Relaxed structures from a DFT study of rutile TiO2 with 1 Al for Ti and 1 Ta for Ti in 8 formula units; lowest arrangement found, (110) film clamped to the lattice of IrO2

They can include metastable forms, forms that only their symmetry keeps from distorting, and reference structures, such as a clean host or a free molecule. Many lattices were held, and may come from another functional. Learned potentials proposed many of the starting structures, and made any amorphous part.

A crystal, started in the rutile structure (AlTaTi6O16), relaxed in PBEsol while clamped as a (110) film:
{"group": "Cm", "cell": {"a": 14.106, "b": 6.338, "c": 6.376, "beta": 116.56}, "sites": [["Al", "2a", 0.1207, 0.5, 0.1208], ["O", "2a", 0.2292, 0, 0.5333], ["O", "2a", 0.2315, 0.5, 0.4283], ["O", "2a", 0.2394, 0.5, 0.0482], ["O", "2a", 0.2418, 0, 0.9397], ["O", "2a", 0.4826, 0.5, 0.2796], ["O", "2a", 0.4876, 0.5, 0.6814], ["O", "2a", 0.4934, 0, 0.8062], ["O", "2a", 0.494, 0, 0.1952], ["O", "4b", 0.112, 0.3038, 0.6208], ["O", "4b", 0.1148, 0.1992, 0.1107], ["O", "4b", 0.3614, 0.2973, 0.8583], ["O", "4b", 0.3644, 0.1936, 0.3724], ["Ta", "2a", 0.2464, 0.5, 0.7417], ["Ti", "2a", 0.0097, 0, 0.0045], ["Ti", "2a", 0.1252, 0, 0.648], ["Ti", "2a", 0.2477, 0, 0.2661], ["Ti", "2a", 0.3731, 0.5, 0.3582], ["Ti", "2a", 0.3814, 0, 0.908], ["Ti", "2a", 0.4931, 0, 0.5129]]}

A crystal, started in the rutile structure (AlTaTi6O16), relaxed in r2SCAN+rVV10 while clamped as a (110) film:
{"group": "Cm", "cell": {"a": 14.132, "b": 6.343, "c": 6.359, "beta": 116.54}, "sites": [["Al", "2a", 0.1199, 0.5, 0.1204], ["O", "2a", 0.2323, 0, 0.5376], ["O", "2a", 0.2324, 0.5, 0.4276], ["O", "2a", 0.2389, 0.5, 0.0482], ["O", "2a", 0.2413, 0, 0.9392], ["O", "2a", 0.4837, 0.5, 0.2834], ["O", "2a", 0.4885, 0.5, 0.6837], ["O", "2a", 0.4939, 0, 0.1934], ["O", "2a", 0.4943, 0, 0.8064], ["O", "4b", 0.1129, 0.3037, 0.6198], ["O", "4b", 0.1152, 0.1992, 0.1132], ["O", "4b", 0.3618, 0.2986, 0.8596], ["O", "4b", 0.365, 0.1937, 0.3722], ["Ta", "2a", 0.2454, 0.5, 0.7405], ["Ti", "2a", 0.0088, 0, 0.0054], ["Ti", "2a", 0.1238, 0, 0.6457], ["Ti", "2a", 0.2457, 0, 0.2644], ["Ti", "2a", 0.3716, 0.5, 0.3572], ["Ti", "2a", 0.3801, 0, 0.9042], ["Ti", "2a", 0.4915, 0, 0.5096]]}

A crystal, started in the rutile structure (AlTaTi6O16), relaxed in LDA while clamped as a (110) film:
{"group": "Cm", "cell": {"a": 14.028, "b": 6.297, "c": 6.309, "beta": 116.46}, "sites": [["Al", "2a", 0.12, 0.5, 0.1206], ["O", "2a", 0.2309, 0, 0.536], ["O", "2a", 0.2327, 0.5, 0.428], ["O", "2a", 0.2389, 0.5, 0.0487], ["O", "2a", 0.2417, 0, 0.9391], ["O", "2a", 0.4843, 0.5, 0.2836], ["O", "2a", 0.4869, 0.5, 0.6818], ["O", "2a", 0.4932, 0, 0.8057], ["O", "2a", 0.4945, 0, 0.1951], ["O", "4b", 0.112, 0.3036, 0.6201], ["O", "4b", 0.1152, 0.199, 0.1118], ["O", "4b", 0.3623, 0.2982, 0.8607], ["O", "4b", 0.3645, 0.1936, 0.371], ["Ta", "2a", 0.2459, 0.5, 0.7426], ["Ti", "2a", 0.0091, 0, 0.0057], ["Ti", "2a", 0.1241, 0, 0.6439], ["Ti", "2a", 0.2467, 0, 0.2626], ["Ti", "2a", 0.3725, 0.5, 0.3604], ["Ti", "2a", 0.3804, 0, 0.9058], ["Ti", "2a", 0.4919, 0, 0.5096]]}
